Relaxed point defects in Rb3CuLi2Mg2ZnTeS5 (Imm2)

Each is one defect in a periodic cell, named by the atoms that it adds and removes. Nearby atoms may have rearranged, and its site needn't be the most stable one. Unless it was free, the lattice is the bulk crystal's, which may come from another functional.

P in place of one S atom (Cu4Li8Mg8PRb12S19Te4Zn4, charge -1), loosely relaxed in r2SCAN+rVV10:
60
Lattice="-6.1643 6.1228 6.9418 -6.1643 6.1228 -6.9418 -12.3286 -4.0819 0" pbc="T T T"
S -16.455 4.09 -4.808
S -8.2 4.072 -4.809
S -12.328 4.081 -4.737
Mg -16.373 2.037 -3.477
Mg -8.295 2.038 -3.452
Cu -18.487 4.079 -3.524
Cu -6.172 4.088 -3.524
Mg -16.361 6.126 -3.451
Mg -8.284 6.126 -3.477
Li -14.288 -0.016 -3.388
Zn -12.334 2.038 -3.449
Li -14.3 4.082 -3.404
Li -10.356 4.081 -3.404
Zn -12.321 6.126 -3.45
Li -10.367 8.179 -3.387
S -14.334 -2.025 -2.099
S -14.316 2.05 -2.124
S -10.357 2.048 -2.116
S -14.298 6.115 -2.116
S -10.341 6.114 -2.124
S -10.321 10.189 -2.099
Te -18.486 2.044 -1.781
Te -6.184 2.062 -1.741
Te -18.464 6.104 -1.738
Rb -12.339 -0.022 -0.018
Rb -12.325 4.081 0.019
Rb -12.314 8.182 -0.017
Rb -16.295 0.022 0.194
Rb -8.373 0.013 0.181
Rb -3.936 0.026 0.164
Rb -16.295 4.058 0.201
Rb -8.352 4.108 0.206
Rb -20.718 8.143 0.163
Rb -8.351 8.148 0.199
Rb -16.279 8.154 0.18
S -14.347 -2.029 2.138
P -6.163 6.123 2.068
S -10.308 10.191 2.139
S -14.293 2.042 2.162
S -10.287 2.048 2.158
S -6.157 2.01 2.213
S -14.366 6.116 2.157
S -10.36 6.121 2.164
S -18.498 6.153 2.213
Zn -18.495 3.958 3.412
Zn -6.156 4.207 3.409
Mg -14.44 0.003 3.507
Li -16.53 2.042 3.527
Cu -12.302 2.042 3.457
Mg -14.451 4.076 3.515
Mg -10.205 4.088 3.518
Cu -12.355 6.124 3.457
Li -8.126 6.123 3.526
Mg -10.216 8.16 3.51
Li -8.108 2.057 3.558
Li -16.546 6.107 3.556
S -16.497 4.096 4.848
S -8.157 4.067 4.847
Te -12.326 4.086 5.223
Rb -6.164 6.121 6.879

P in place of one S atom (Cu4Li8Mg8PRb12S19Te4Zn4, charge +1), relaxed in r2SCAN+rVV10:
60
Lattice="-6.1643 6.1228 6.9418 -6.1643 6.1228 -6.9418 -12.3286 -4.0819 0" pbc="T T T"
S -8.181 4.037 -4.811
S -16.462 4.142 -4.753
S -12.337 4.024 -4.72
Li -14.354 0.033 -3.409
Zn -12.352 1.987 -3.416
Mg -8.306 2.002 -3.443
Mg -16.396 2.108 -3.41
Li -10.345 4.024 -3.415
Cu -18.456 4.092 -3.426
Li -14.31 4.126 -3.393
Cu -6.219 4.121 -3.441
Zn -12.264 6.042 -3.407
Mg -8.219 6.049 -3.415
Mg -16.356 6.203 -3.447
Li -10.171 7.986 -3.373
S -14.267 6.267 -2.155
S -14.458 -1.936 -2.067
S -10.377 1.986 -2.133
S -14.317 2.074 -2.109
S -10.304 6.023 -2.089
S -10.214 10.056 -2.061
Te -6.252 2.073 -1.678
Te -18.456 6.167 -1.729
Te -18.473 2.067 -1.635
Rb -12.315 -4.045 0.024
Rb -12.318 0.011 0.011
Rb -12.361 4.073 -0.022
Rb -12.349 8.165 -0.005
Rb -16.189 -0.04 0.135
Rb -8.494 4.116 0.106
Rb -16.165 4.154 0.108
Rb -8.383 -0.063 0.151
Rb -3.919 0.027 0.18
Rb -20.672 8.192 0.22
Rb -8.391 8.221 0.199
Rb -16.42 8.089 0.36
S -5.987 1.844 2.129
S -10.293 2.094 2.099
S -22.709 6.238 2.144
S -10.487 6.302 2.097
S -14.275 -2.112 2.182
S -14.4 2.011 2.174
S -14.386 6.071 2.187
S -18.533 5.986 2.263
P -6.593 5.754 2.54
Li -8.049 2.088 3.305
Zn -5.676 3.762 3.305
Mg -10.229 4.199 3.292
Cu -12.334 2.053 3.423
Li -8.585 6.524 3.436
Mg -14.371 -0.049 3.481
Mg -14.441 4.039 3.536
Cu -12.407 6.16 3.508
Mg -10.397 8.342 3.508
Zn -18.587 3.951 3.624
Li -16.551 6.039 3.568
Li -16.539 1.96 3.682
S -7.795 4.544 4.176
S -16.522 4.016 4.876
Te -12.19 4.081 5.172
